Relaxed point defects in Li2TiBr2Cl4 (P42/mnm)

Each is one defect in a periodic cell, named by the atoms that it adds and removes. Nearby atoms may have rearranged, and its site needn't be the most stable one. Unless it was free, the lattice is the bulk crystal's, which may come from another functional.

One Ti vacancy (Br16Cl32Li16Ti7, charge -4), relaxed in r2SCAN:
71
Lattice="-12.3233 0 0 0 -12.3233 0 -6.1616 -6.1616 11.0011" pbc="T T T"
Br -4.441 -10.526 -0.001
Br -10.431 -10.423 -0.001
Br -7.911 -7.917 0
Br -1.789 -7.889 0.001
Ti -6.161 -6.161 -0.001
Ti 0 -6.159 0
Br -7.89 -1.794 0
Ti -6.163 0.001 -0.001
Cl -7.323 -11.18 1.713
Cl -11.174 -7.311 1.716
Cl -5.006 -7.312 1.708
Cl -7.318 -5.007 1.703
Cl -1.146 -5.002 1.712
Cl -5.008 -1.143 1.716
Li -9.353 -9.343 1.844
Li -2.98 -2.967 1.844
Cl -1.312 -11.024 1.904
Cl -11.02 -1.296 1.91
Li -2.847 -9.475 2
Li -9.481 -2.841 2
Li -12.312 -12.302 3.116
Li -6.161 -12.321 3.497
Li -12.323 -6.158 3.496
Li -6.162 -6.157 3.535
Cl -8.051 -14.267 3.824
Cl -4.268 -10.382 3.822
Cl -14.258 -8.058 3.823
Cl -8.108 -8.109 3.766
Cl -10.378 -4.27 3.822
Cl -4.214 -4.209 3.763
Cl -14.253 -14.251 3.864
Cl -10.395 -10.39 3.862
Br -11.014 -13.627 5.515
Br -4.87 -13.614 5.503
Br -13.626 -11.02 5.515
Br -7.452 -11.033 5.497
Ti -9.24 -9.24 5.501
Ti -3.079 -9.242 5.498
Br -11.029 -7.451 5.503
Br -4.851 -7.469 5.481
Br -13.615 -4.872 5.497
Br -7.467 -4.859 5.488
Ti -9.242 -3.08 5.501
Ti -3.079 -3.08 5.498
Cl -8.086 -8.092 7.136
Cl -4.231 -4.234 7.137
Cl -14.27 -14.276 7.236
Cl -8.102 -14.215 7.177
Cl -10.372 -10.375 7.234
Cl -4.218 -10.43 7.176
Cl -14.212 -8.107 7.178
Cl -10.433 -4.219 7.175
Li -12.325 -12.325 7.465
Li -6.158 -12.323 7.504
Li -12.325 -6.166 7.503
Li -6.158 -6.137 7.89
Li -9.014 -15.632 9
Li -15.643 -9.003 8.999
Cl -7.477 -17.179 9.101
Cl -17.185 -7.459 9.084
Li -15.504 -15.518 9.156
Li -9.13 -9.14 9.154
Cl -13.481 -17.343 9.282
Cl -17.335 -13.477 9.29
Cl -11.165 -13.477 9.295
Cl -13.478 -11.172 9.293
Cl -7.308 -11.168 9.282
Cl -11.166 -7.307 9.288
Br -16.695 -10.588 11
Br -10.571 -10.569 10.999
Br -8.056 -8.06 11

One interstitial Cl atom (Br16Cl33Li16Ti8, charge +1), relaxed in r2SCAN:
73
Lattice="-12.3233 0 0 0 -12.3233 0 -6.1616 -6.1616 11.0011" pbc="T T T"
Br -1.883 -7.899 0.022
Br -8.059 -1.645 0.018
Ti -0.03 -0.069 0.006
Ti -6.178 -12.312 0.062
Br -10.415 -10.764 0.058
Br -8.085 -7.85 0.089
Cl -1.119 -11.198 1.637
Cl -11.3 -1.359 1.647
Cl -5.038 -1.342 1.626
Cl -5.141 -7.356 1.733
Cl -7.245 -4.901 1.695
Cl -1.123 -4.896 1.664
Cl -7.128 -11.151 1.813
Li -3.347 -9.013 1.844
Cl -11.315 -7.324 1.791
Li -9.135 -3.226 1.916
Li -3.068 -3.135 1.875
Li -9.613 -9.084 1.958
Li -12.349 -12.437 3.461
Li -5.626 -12.267 3.452
Li -12.313 -5.909 3.489
Li -5.984 -5.929 3.514
Cl -4.105 -10.366 3.677
Cl -8.142 -14.273 3.804
Cl -14.355 -14.171 3.78
Cl -10.843 -10.26 3.76
Cl -8.355 -8.138 3.848
Cl -14.271 -7.93 3.752
Cl -4.048 -4.391 3.785
Cl -10.322 -4.35 3.778
Cl -8.385 -11.223 5.205
Br -5.011 -13.887 5.444
Br -13.683 -10.992 5.436
Ti -15.283 -9.126 5.378
Ti -9.244 -3.121 5.442
Br -11.113 -13.749 5.47
Ti -9.69 -9.096 5.462
Br -4.941 -7.571 5.474
Br -11.29 -7.325 5.528
Br -7.393 -4.839 5.512
Br -13.475 -4.704 5.536
Ti -15.361 -3.085 5.49
Br -6.356 -10.788 6.157
Cl -4.12 -10.515 7.147
Cl -8.348 -8.222 7.107
Cl -8.221 -14.206 7.208
Cl -14.366 -14.139 7.185
Cl -10.781 -10.315 7.177
Cl -14.324 -8.069 7.172
Cl -10.295 -4.317 7.209
Cl -4.09 -4.331 7.212
Li -12.348 -12.364 7.481
Li -5.913 -5.978 7.46
Li -6.259 -12.956 7.609
Li -12.206 -5.803 7.6
Li -9.655 -9.121 8.987
Li -9.073 -15.582 9.066
Li -15.375 -15.444 9.112
Li -15.598 -9.038 9.105
Cl -17.417 -7.423 9.227
Cl -7.183 -17.275 9.267
Cl -11.327 -13.611 9.33
Cl -7.277 -11.241 9.329
Cl -13.485 -11.133 9.311
Cl -11.328 -7.331 9.254
Cl -13.42 -17.174 9.408
Cl -17.366 -13.694 9.434
Br -10.47 -10.697 10.936
Br -8.048 -7.899 10.87
Br -10.407 -16.861 11
Ti -12.389 -12.339 10.958
Ti -6.201 -12.328 10.999
Br -16.626 -10.691 10.959

One interstitial Cl atom (Br16Cl33Li16Ti8, charge -1), relaxed in r2SCAN:
73
Lattice="-12.3233 0 0 0 -12.3233 0 -6.1616 -6.1616 11.0011" pbc="T T T"
Br -1.887 -7.854 0.036
Ti -12.246 -6.207 0.001
Br -4.325 -4.417 0.034
Cl -6.978 -10.609 1.395
Cl -11.522 -1.701 1.391
Cl -13.235 -11.268 1.702
Cl -11.255 -7.423 1.69
Cl -5.168 -7.336 1.717
Cl -1.043 -4.953 1.703
Cl -7.268 -4.868 1.675
Cl -5.257 -1.037 1.718
Li -3.37 -8.996 1.93
Li -2.861 -3.268 1.924
Li -9.334 -10.042 2.168
Li -9.144 -2.272 2.18
Cl -9.25 -12.321 2.742
Li -11.523 -12.373 3.313
Li -6.973 -12.223 3.317
Li -12.561 -6.389 3.539
Li -6.013 -5.935 3.533
Cl -14.149 -14.277 3.767
Cl -4.365 -10.336 3.783
Cl -8.233 -8.291 3.767
Cl -14.256 -8.184 3.769
Cl -4.266 -4.11 3.789
Cl -10.26 -3.997 3.753
Cl -7.527 -14.583 4.087
Cl -10.959 -10.033 4.06
Br -4.854 -7.403 5.442
Br -13.645 -4.883 5.433
Ti -15.346 -15.289 5.46
Br -4.636 -13.465 5.54
Br -13.852 -11.142 5.52
Ti -3.161 -9.327 5.47
Br -10.771 -13.548 5.593
Br -7.719 -11.069 5.583
Ti -9.392 -9.141 5.565
Br -10.942 -7.135 5.555
Br -7.567 -5.165 5.558
Ti -9.113 -3.152 5.558
Cl -14.089 -14.295 7.171
Cl -4.396 -10.32 7.179
Cl -14.277 -8.13 7.159
Cl -8.172 -8.148 7.238
Cl -10.329 -4.152 7.24
Cl -4.208 -4.154 7.175
Cl -7.868 -14.382 7.294
Cl -10.625 -10.252 7.289
Li -12.593 -6.275 7.416
Li -5.869 -5.985 7.412
Li -6.328 -12.444 7.477
Li -12.231 -12.22 7.488
Li -15.236 -15.513 8.997
Li -15.536 -9.108 8.998
Li -9.108 -15.394 9.073
Li -9.148 -9.504 9.058
Cl -7.222 -17.336 9.231
Cl -13.305 -17.102 9.166
Cl -5.178 -7.518 9.162
Cl -11.256 -7.269 9.245
Cl -17.441 -13.635 9.304
Cl -11.248 -13.477 9.339
Cl -7.253 -11.139 9.305
Cl -13.415 -10.993 9.284
Ti -12.247 -18.354 10.918
Br -16.619 -16.974 10.877
Br -14.283 -13.855 10.944
Br -16.566 -10.768 10.944
Br -8.262 -7.798 10.907
Br -14.195 -7.666 10.882
Ti -6.241 -6.291 10.92
Br -10.224 -16.827 10.951
Ti -12.428 -12.263 10.978

One interstitial Br atom (Br17Cl32Li16Ti8, charge +1), loosely relaxed in r2SCAN:
73
Lattice="-12.3233 0 0 0 -12.3233 0 -6.1616 -6.1616 11.0011" pbc="T T T"
Br -4.579 -4.186 0.028
Br -9.431 -10.828 0.725
Cl -4.794 -1.038 1.641
Cl -1.757 -11.457 1.686
Cl -7.119 -11.221 1.734
Cl -4.895 -7.153 1.683
Cl -11.113 -7.14 1.691
Cl -1.307 -5.16 1.7
Cl -7.449 -5.141 1.695
Cl -11.432 -0.965 1.66
Li -3.083 -9.259 1.978
Li -9.049 -3.274 1.97
Li -9.245 -8.582 2.053
Li -3.059 -3.432 2.07
Li -12.775 -12.487 3.52
Li -6.252 -12.632 3.591
Li -12.286 -6.093 3.581
Li -6.196 -6.129 3.605
Cl -7.968 -14.356 3.736
Cl -14.201 -2.134 3.743
Cl -4.435 -10.214 3.838
Cl -10.584 -10.078 3.828
Cl -14.203 -8.16 3.82
Cl -10.507 -4.059 3.76
Cl -7.892 -8.129 3.889
Cl -4.424 -4.137 3.911
Br -10.86 -13.384 5.361
Br -7.688 -11.141 5.45
Ti -9.301 -15.324 5.489
Br -4.682 -13.464 5.521
Br -13.838 -11.128 5.467
Ti -9.284 -9.227 5.471
Ti -3.168 -9.199 5.478
Br -10.804 -7.192 5.527
Br -13.79 -5.005 5.494
Br -7.631 -4.92 5.541
Ti -15.41 -15.418 5.552
Br -4.733 -7.265 5.592
Cl -10.573 -16.303 7.129
Cl -14.014 -14.285 7.074
Cl -8.005 -14.269 7.143
Cl -4.394 -10.256 7.216
Cl -10.603 -10.24 7.156
Cl -14.176 -8.228 7.224
Cl -4.209 -16.365 7.332
Cl -8.014 -8.273 7.251
Li -12.291 -12.191 7.373
Li -6.116 -12.222 7.394
Li -12.478 -6.451 7.372
Li -6.536 -6.318 7.479
Li -14.804 -15.547 8.897
Li -9.293 -15.26 8.947
Li -15.273 -9.442 9.018
Li -9.315 -9.402 8.956
Cl -10.936 -7.247 9.25
Cl -13.407 -5.17 9.177
Cl -17.223 -13.278 9.331
Cl -11.036 -13.275 9.265
Cl -7.484 -11.286 9.261
Cl -13.565 -11.23 9.289
Cl -7.879 -5.281 9.291
Cl -17.478 -7.069 9.377
Br -10.728 -16.49 10.913
Br -17.715 -16.323 10.912
Br -13.912 -14.181 10.937
Ti -6.186 -12.249 10.931
Ti -12.112 -6.222 10.915
Br -7.866 -14.193 10.961
Ti -12.279 -12.29 10.984
Br -16.941 -10.299 11
Br -7.997 -8.322 10.981
Br -13.934 -7.965 10.999
Ti -6.657 -6.352 10.988

One interstitial Br atom (Br17Cl32Li16Ti8, charge -1), loosely relaxed in r2SCAN:
73
Lattice="-12.3233 0 0 0 -12.3233 0 -6.1616 -6.1616 11.0011" pbc="T T T"
Ti -12.266 -6.159 0.023
Ti -6.23 -6.156 0.017
Br -1.872 -7.853 0.06
Br -4.302 -4.458 0.059
Cl -6.926 -10.622 1.389
Cl -11.563 -1.698 1.388
Cl -13.247 -11.243 1.708
Cl -11.24 -7.405 1.718
Cl -5.138 -7.391 1.688
Cl -7.258 -4.9 1.712
Cl -1.04 -4.917 1.684
Cl -5.241 -1.078 1.712
Li -3.013 -9.3 1.976
Li -3.167 -3.006 1.974
Li -9.363 -9.86 2.123
Li -9.097 -2.496 2.116
Br -9.234 -12.337 2.745
Li -11.705 -12.457 3.37
Li -6.768 -12.186 3.366
Li -6.21 -6.197 3.523
Li -12.267 -6.095 3.522
Cl -14.176 -14.296 3.78
Cl -4.31 -10.348 3.78
Cl -8.169 -8.304 3.785
Cl -14.178 -8.193 3.815
Cl -4.313 -4.124 3.813
Cl -10.318 -4.02 3.785
Cl -10.928 -10.015 4.102
Cl -7.549 -2.316 4.116
Br -4.803 -7.405 5.435
Br -13.684 -4.918 5.436
Ti -3.081 -15.335 5.479
Br -4.668 -13.459 5.532
Br -13.818 -11.185 5.529
Ti -3.082 -9.308 5.476
Br -10.771 -13.57 5.646
Br -7.719 -11.079 5.64
Ti -9.379 -9.17 5.589
Br -10.892 -7.139 5.557
Br -7.606 -5.199 5.561
Ti -9.106 -3.154 5.593
Cl -14.123 -14.309 7.176
Cl -4.369 -10.339 7.166
Cl -14.24 -8.154 7.156
Cl -4.25 -4.172 7.158
Cl -7.862 -14.41 7.31
Cl -10.62 -10.242 7.306
Cl -8.136 -8.156 7.283
Cl -10.346 -4.175 7.288
Li -6.158 -6.315 7.393
Li -12.312 -5.996 7.391
Li -6.201 -12.405 7.526
Li -12.294 -12.235 7.525
Li -15.339 -15.431 8.973
Li -15.485 -9.22 8.963
Li -9.068 -15.428 9.109
Li -9.384 -9.251 9.106
Cl -7.231 -17.367 9.206
Cl -13.302 -17.079 9.186
Cl -5.178 -7.561 9.19
Cl -11.238 -7.269 9.21
Cl -17.413 -13.625 9.329
Cl -11.252 -13.497 9.338
Cl -7.237 -11.138 9.333
Cl -13.407 -11.016 9.324
Br -16.634 -16.982 10.849
Br -14.17 -7.667 10.837
Ti -12.256 -18.343 10.898
Br -10.198 -16.857 10.944
Br -8.276 -7.785 10.937
Ti -6.232 -6.305 10.904
Br -14.286 -13.883 10.973
Br -16.53 -10.756 10.968

One interstitial Ti atom (Br16Cl32Li16Ti9, charge +4), loosely relaxed in r2SCAN:
73
Lattice="-12.3233 0 0 0 -12.3233 0 -6.1616 -6.1616 11.0011" pbc="T T T"
Br -4.734 -10.568 0.002
Br -10.523 -10.398 0.007
Ti -8.178 -10.39 0.001
Br -4.27 -4.282 0.001
Br -7.956 -1.19 0.012
Ti -0.218 -0.243 0
Cl -1.135 -11.187 1.63
Cl -5.04 -7.312 1.646
Cl -7.319 -5.048 1.623
Cl -11.192 -1.141 1.647
Cl -11.245 -7.223 1.681
Cl -1.179 -4.982 1.715
Cl -4.904 -1.288 1.83
Cl -7.467 -10.895 2.026
Li -2.911 -9.139 2.092
Li -9.348 -3.26 2.089
Li -2.838 -3.325 2.142
Li -9.79 -8.71 2.56
Li -12.3 -12.297 3.594
Li -12.323 -6.158 3.579
Li -6.198 -6.194 3.588
Cl -8.09 -14.302 3.726
Cl -4.181 -10.4 3.737
Cl -14.219 -14.251 3.763
Li -6.128 -12.392 3.833
Cl -4.234 -4.262 3.768
Cl -10.366 -10.48 3.889
Cl -14.183 -8.062 3.867
Cl -8.031 -8.097 3.895
Cl -10.414 -4.316 3.868
Br -13.599 -4.883 5.436
Ti -15.353 -3.127 5.418
Br -10.982 -13.663 5.501
Br -4.806 -13.674 5.54
Br -13.609 -11.03 5.499
Ti -15.389 -9.261 5.499
Br -10.989 -7.528 5.452
Br -4.833 -7.504 5.502
Br -7.44 -4.866 5.496
Ti -9.222 -3.101 5.498
Br -7.433 -11.032 5.562
Ti -9.199 -9.288 5.581
Cl -14.174 -14.264 7.1
Cl -8.009 -14.229 7.13
Cl -4.253 -10.475 7.133
Cl -4.202 -4.301 7.118
Cl -10.395 -10.43 7.233
Cl -8.074 -8.082 7.234
Li -12.276 -6.223 7.159
Cl -14.255 -8.136 7.268
Cl -10.337 -4.243 7.26
Li -12.346 -12.336 7.409
Li -6.161 -12.329 7.414
Li -6.133 -6.124 7.407
Li -15.926 -14.856 8.441
Li -9.054 -15.316 8.905
Li -9.003 -9.487 8.858
Li -15.5 -9.421 8.906
Cl -13.619 -17.074 8.986
Cl -11.068 -7.455 9.157
Cl -17.409 -13.397 9.318
Cl -7.339 -11.146 9.274
Cl -7.305 -17.354 9.367
Cl -11.21 -13.48 9.357
Cl -13.466 -11.192 9.37
Cl -17.34 -7.284 9.357
Br -14.266 -14.2 10.994
Br -7.987 -14.065 10.999
Ti -6.253 -12.23 10.996
Ti -12.088 -12.119 10.999
Br -16.745 -10.487 10.993
Br -8.061 -8.058 10.997
Ti -11.853 -6.57 10.991

One interstitial Ti atom (Br16Cl32Li16Ti9, charge +3, atomic moments summing to 0.9 μB), relaxed in r2SCAN:
73
Lattice="-12.3233 0 0 0 -12.3233 0 -6.1616 -6.1616 11.0011" pbc="T T T"
Ti -7.777 -10.647 0.004
Br -10.295 -10.5 0.004
Br -7.946 -8.124 0.001
Br -4.27 -4.363 -0.001
Br -1.907 -1.741 0
Br -7.991 -1.033 0.004
Ti -0.09 -0.18 0.005
Cl -1.02 -11.076 1.633
Cl -7.284 -5.109 1.638
Cl -11.2 -7.288 1.7
Cl -4.974 -7.349 1.674
Cl -1.103 -4.981 1.692
Cl -11.198 -1.158 1.663
Cl -4.945 -1.315 1.912
Li -2.622 -9.171 2.119
Li -9.216 -3.62 2.109
Li -2.806 -3.323 2.129
Cl -7.498 -10.854 2.235
Li -9.506 -8.962 2.215
Cl -8.242 -14.352 3.628
Li -12.336 -12.292 3.58
Li -6.162 -6.174 3.586
Li -12.302 -6.137 3.605
Cl -14.284 -14.152 3.746
Cl -4.118 -10.319 3.68
Li -6.682 -12.609 3.822
Cl -4.268 -4.207 3.758
Cl -10.465 -10.329 3.9
Cl -14.194 -7.937 3.948
Cl -8.196 -7.928 3.898
Cl -10.473 -4.345 3.927
Ti -3.133 -15.321 5.432
Br -4.917 -13.551 5.403
Br -13.638 -4.718 5.421
Ti -9.288 -15.426 5.546
Br -11.058 -13.654 5.489
Br -13.603 -10.949 5.504
Ti -3.121 -9.258 5.453
Br -4.896 -7.488 5.506
Br -7.441 -4.79 5.496
Br -7.469 -10.877 5.579
Ti -9.294 -9.165 5.568
Br -11.086 -7.406 5.589
Cl -8.034 -14.101 7.042
Cl -14.352 -14.088 7.101
Cl -4.303 -10.495 7.078
Cl -4.308 -4.154 7.099
Cl -10.423 -10.384 7.24
Li -12.816 -6.433 7.188
Cl -8.126 -7.997 7.254
Cl -10.279 -4.167 7.32
Li -12.32 -12.326 7.412
Li -6.124 -12.292 7.391
Cl -14.396 -8.176 7.361
Li -6.165 -6.138 7.418
Cl -13.669 -17.023 8.77
Li -15.656 -15.123 8.786
Li -8.732 -15.378 8.861
Li -15.372 -9.754 8.893
Li -8.971 -9.49 8.874
Cl -11.115 -7.481 9.083
Cl -7.188 -17.261 9.348
Cl -17.355 -13.451 9.299
Cl -11.151 -13.518 9.326
Cl -7.254 -11.138 9.295
Cl -17.343 -7.309 9.349
Cl -13.435 -11.25 9.359
Br -11.178 -16.69 10.998
Br -7.982 -14.045 10.987
Ti -18.476 -12.302 10.996
Ti -12.073 -12.266 10.998
Br -16.673 -10.509 10.998
Ti -11.807 -6.681 11

Cl in place of one Li atom (Br16Cl33Li15Ti8, charge -2), loosely relaxed in r2SCAN:
72
Lattice="-12.3233 0 0 0 -12.3233 0 -6.1616 -6.1616 11.0011" pbc="T T T"
Br -4.378 -10.548 -0.001
Br -1.774 -7.939 -0.001
Ti -6.159 -6.162 0.008
Cl -1.184 -11.135 1.464
Cl -11.142 -1.184 1.485
Cl -7.301 -11.162 1.691
Cl -11.166 -7.307 1.69
Cl -5.006 -7.314 1.687
Cl -7.316 -5.005 1.681
Cl -1.158 -5.02 1.689
Cl -5.015 -1.159 1.693
Li -9.152 -9.14 1.916
Li -3.174 -3.171 1.913
Li -2.977 -9.341 2.046
Li -9.348 -2.974 2.032
Li -6.154 -12.32 3.548
Li -12.32 -6.163 3.548
Li -6.17 -6.16 3.516
Cl -14.382 -14.385 3.729
Cl -10.257 -10.263 3.728
Cl -8.082 -14.259 3.816
Cl -4.231 -10.386 3.828
Cl -14.262 -8.078 3.826
Cl -8.031 -8.015 3.77
Cl -4.299 -4.297 3.767
Cl -10.38 -4.249 3.813
Cl -12.355 -12.29 4.082
Ti -9.232 -9.234 5.426
Br -4.941 -7.384 5.426
Br -7.382 -4.929 5.44
Ti -3.089 -3.091 5.421
Br -4.837 -13.585 5.486
Br -7.483 -11.06 5.479
Br -11.065 -7.489 5.484
Br -13.577 -4.83 5.479
Ti -3.161 -9.157 5.578
Ti -9.167 -3.157 5.56
Br -10.799 -13.864 5.956
Br -13.86 -10.762 6.003
Cl -8.069 -8.075 7.145
Cl -4.242 -4.253 7.144
Cl -14.262 -14.256 7.163
Cl -10.381 -10.391 7.159
Cl -7.821 -14.43 7.256
Cl -4.523 -10.197 7.263
Cl -14.456 -7.786 7.263
Cl -10.207 -4.511 7.254
Li -6.169 -12.327 7.443
Li -12.322 -6.16 7.442
Li -6.156 -6.167 7.356
Li -12.341 -12.357 7.536
Li -9.185 -9.193 8.949
Li -8.975 -15.673 8.986
Li -15.451 -15.462 8.952
Li -15.67 -8.972 8.989
Cl -7.275 -17.364 9.174
Cl -17.368 -7.281 9.177
Cl -13.444 -17.306 9.298
Cl -17.315 -13.457 9.302
Cl -11.162 -13.486 9.349
Cl -13.478 -11.171 9.345
Cl -7.336 -11.198 9.298
Cl -11.189 -7.334 9.301
Br -16.671 -16.68 10.94
Br -7.963 -7.974 10.939
Br -14.105 -14.101 10.958
Ti -6.163 -12.325 10.989
Br -16.712 -10.548 10.995
Br -10.54 -10.544 10.955
Br -14.1 -7.934 10.997
Ti -12.319 -6.159 10.99
Ti -6.159 -6.162 10.987

Cl in place of one Li atom (Br16Cl33Li15Ti8, charge -1, atomic moments summing to 0.9 μB), relaxed in r2SCAN:
72
Lattice="-12.3233 0 0 0 -12.3233 0 -6.1616 -6.1616 11.0011" pbc="T T T"
Br -4.372 -10.619 0.016
Br -1.78 -7.889 0.026
Ti -12.276 -6.183 0.014
Ti -6.092 -6.241 -0.001
Br -10.433 -4.461 0.028
Br -7.95 -1.824 0.032
Ti -6.132 -0.036 0.003
Cl -1.274 -11.096 1.21
Cl -7.222 -5.053 1.633
Cl -11.284 -1.141 1.626
Cl -7.27 -11.212 1.705
Cl -11.149 -7.381 1.712
Cl -4.986 -7.421 1.747
Cl -1.056 -4.993 1.706
Cl -5.013 -1.238 1.715
Li -9.213 -9.203 1.947
Li -3.117 -3.069 1.912
Li -9.535 -2.798 1.966
Li -3.126 -9.119 2.16
Li -6.312 -12.527 3.549
Li -6.246 -6.236 3.501
Li -12.168 -6.11 3.562
Cl -13.191 -11.206 3.686
Cl -14.301 -14.323 3.808
Cl -8.196 -14.147 3.769
Cl -10.089 -10.488 3.812
Cl -8.104 -7.972 3.772
Cl -4.191 -4.356 3.765
Cl -10.362 -4.251 3.774
Cl -4.103 -10.428 3.971
Cl -14.3 -7.946 3.951
Br -7.406 -4.725 5.404
Ti -3.081 -3.159 5.418
Ti -9.299 -15.35 5.516
Br -11.092 -13.682 5.48
Br -4.911 -13.727 5.49
Br -7.233 -10.91 5.499
Ti -9.149 -9.268 5.475
Br -11.072 -7.588 5.507
Br -5.009 -7.466 5.465
Br -13.518 -4.804 5.515
Ti -15.467 -9.107 5.646
Br -13.533 -10.681 6.025
Cl -4.181 -4.343 7.145
Cl -14.339 -14.255 7.209
Cl -8.12 -14.183 7.175
Cl -10.189 -10.474 7.175
Cl -8.073 -8 7.152
Cl -10.327 -4.298 7.177
Li -6.195 -6.106 7.315
Cl -4.262 -10.318 7.353
Cl -14.453 -7.779 7.352
Li -6.051 -12.288 7.461
Li -12.406 -6.331 7.477
Li -12.416 -12.839 7.576
Li -9.03 -15.565 9.002
Li -15.421 -15.492 9.008
Li -9.083 -9.275 8.965
Cl -7.27 -17.32 9.08
Li -15.623 -8.976 9.126
Cl -17.403 -7.351 9.142
Cl -13.425 -17.357 9.313
Cl -17.316 -13.528 9.318
Cl -13.355 -11.297 9.292
Cl -7.215 -11.167 9.304
Cl -11.195 -7.406 9.318
Cl -11.087 -13.656 9.356
Br -16.637 -16.773 10.936
Br -7.98 -7.986 10.908
Ti -6.148 -6.203 10.892
Br -14.059 -14.177 10.987
Br -10.423 -10.692 10.965

Cl in place of one Ti atom (Br16Cl33Li16Ti7, charge +1), loosely relaxed in r2SCAN:
72
Lattice="-12.3233 0 0 0 -12.3233 0 -6.1616 -6.1616 11.0011" pbc="T T T"
Ti -6.235 -12.217 0.001
Br -10.411 -10.362 0.024
Br -1.648 -8.05 0.005
Br -7.973 -7.877 0.014
Ti -12.158 -6.319 0.018
Ti -6.332 -6.272 0.009
Br -10.403 -4.499 0.016
Br -8.143 -1.546 0.015
Cl -0.227 -0.213 0
Cl -4.872 -7.067 1.627
Cl -7.075 -4.799 1.635
Cl -1.316 -11.397 1.695
Cl -7.31 -11 1.74
Cl -11.094 -7.361 1.746
Cl -1.051 -5.089 1.691
Cl -11.475 -1.412 1.665
Cl -5.135 -1.024 1.683
Li -9.291 -9.596 2.02
Li -3.199 -9.128 1.956
Li -9.141 -3.129 1.959
Li -2.661 -3.447 2.267
Li -12.34 -12.385 3.545
Li -6.12 -12.096 3.535
Li -12.308 -6.152 3.572
Li -5.95 -5.93 3.586
Cl -8.19 -8.111 3.714
Cl -8.128 -14.218 3.827
Cl -10.511 -10.462 3.849
Cl -4.214 -10.395 3.788
Cl -14.276 -8.09 3.808
Cl -10.409 -4.213 3.793
Cl -4.249 -4.201 3.795
Cl -14.286 -14.226 3.893
Ti -9.302 -9.199 5.402
Ti -9.253 -15.387 5.49
Br -11.084 -13.651 5.541
Br -4.903 -13.62 5.494
Br -13.678 -11.046 5.515
Br -7.513 -10.983 5.511
Ti -15.411 -9.226 5.521
Br -11.084 -7.46 5.491
Br -4.927 -7.505 5.482
Br -7.502 -4.877 5.473
Br -13.675 -4.847 5.506
Ti -15.448 -15.375 5.589
Cl -8.157 -8.033 7.102
Cl -4.352 -4.296 7.142
Cl -8.104 -14.259 7.205
Cl -10.431 -10.352 7.188
Cl -4.244 -10.369 7.219
Cl -14.285 -8.067 7.189
Cl -10.388 -4.231 7.213
Cl -14.345 -14.286 7.283
Li -6.119 -12.396 7.438
Li -12.13 -12.073 7.425
Li -6.227 -6.198 7.451
Li -12.316 -5.924 7.48
Li -8.733 -9.703 8.632
Li -15.502 -15.731 9.004
Li -9.408 -15.25 9.044
Li -15.395 -9.205 9.065
Cl -7.458 -17.527 9.346
Cl -13.5 -17.15 9.291
Cl -17.226 -13.541 9.301
Cl -7.167 -11.279 9.285
Cl -5.293 -7.547 9.278
Cl -11.319 -7.165 9.304
Cl -11.029 -13.209 9.38
Cl -13.266 -10.972 9.391
Br -10.163 -9.982 10.926
Br -10.606 -16.556 10.999
Br -8.477 -8.309 10.959

Cl in place of one Ti atom (Br16Cl33Li16Ti7, charge -1, atomic moments summing to 1.5 μB), relaxed in r2SCAN:
72
Lattice="-12.3233 0 0 0 -12.3233 0 -6.1616 -6.1616 11.0011" pbc="T T T"
Ti -6.168 -12.288 0.001
Br -10.577 -10.501 0.02
Br -7.77 -8.092 0
Ti -6.172 -6.17 0
Br -10.687 -4.36 0.002
Br -4.527 -4.223 0
Br -1.647 -2.208 0.005
Br -7.615 -1.966 0.007
Cl -10.749 -13.186 1.723
Cl -4.808 -13.242 1.712
Cl -7.412 -11.307 1.717
Cl -11.022 -7.362 1.688
Cl -4.872 -7.172 1.682
Cl -1.24 -5.3 1.677
Cl -7.411 -5.13 1.692
Li -9.253 -9.347 1.929
Li -3.314 -2.876 1.933
Li -2.992 -9.42 2.003
Li -9.42 -2.688 1.995
Cl -1.528 -11.437 2.239
Li -11.884 -12.272 3.429
Li -12.408 -6.49 3.511
Li -6.004 -6.027 3.497
Li -5.991 -12.151 3.574
Cl -14.16 -14.428 3.816
Cl -7.942 -14.354 3.85
Cl -10.553 -10.231 3.83
Cl -4.436 -10.207 3.841
Cl -14.186 -8.219 3.795
Cl -7.983 -8.242 3.809
Cl -4.398 -4.083 3.799
Cl -10.547 -4.047 3.761
Ti -9.264 -3.09 5.426
Br -10.902 -13.451 5.511
Br -4.699 -13.444 5.515
Br -13.856 -11.17 5.529
Br -7.659 -11.203 5.51
Ti -9.207 -9.247 5.507
Br -10.858 -7.283 5.493
Br -4.732 -7.29 5.49
Br -13.82 -5.035 5.488
Br -7.709 -5.01 5.46
Ti -15.37 -3.082 5.497
Ti -15.419 -9.247 5.568
Cl -14.092 -8.191 7.142
Cl -14.147 -14.403 7.196
Cl -8.031 -14.385 7.201
Cl -10.556 -10.25 7.206
Cl -4.365 -10.216 7.23
Cl -7.989 -8.277 7.186
Cl -4.391 -4.075 7.178
Cl -10.606 -4.049 7.156
Li -12.151 -6 7.431
Li -6.252 -12.668 7.491
Li -12.17 -12.187 7.504
Li -5.679 -6.129 7.598
Cl -7.676 -5.294 8.747
Li -9.14 -15.611 8.986
Li -15.546 -8.883 9
Li -15.408 -15.528 9.082
Li -9.465 -9.047 9.068
Cl -13.576 -17.481 9.281
Cl -17.178 -13.534 9.32
Cl -11.033 -13.33 9.321
Cl -7.39 -11.456 9.314
Cl -13.577 -11.291 9.308
Cl -16.908 -7.097 9.283
Cl -10.967 -7.089 9.299
Cl -7.607 -17.87 10.996
Br -10.799 -16.448 10.996
Br -7.732 -14.448 10.996
Ti -18.433 -12.414 10.999
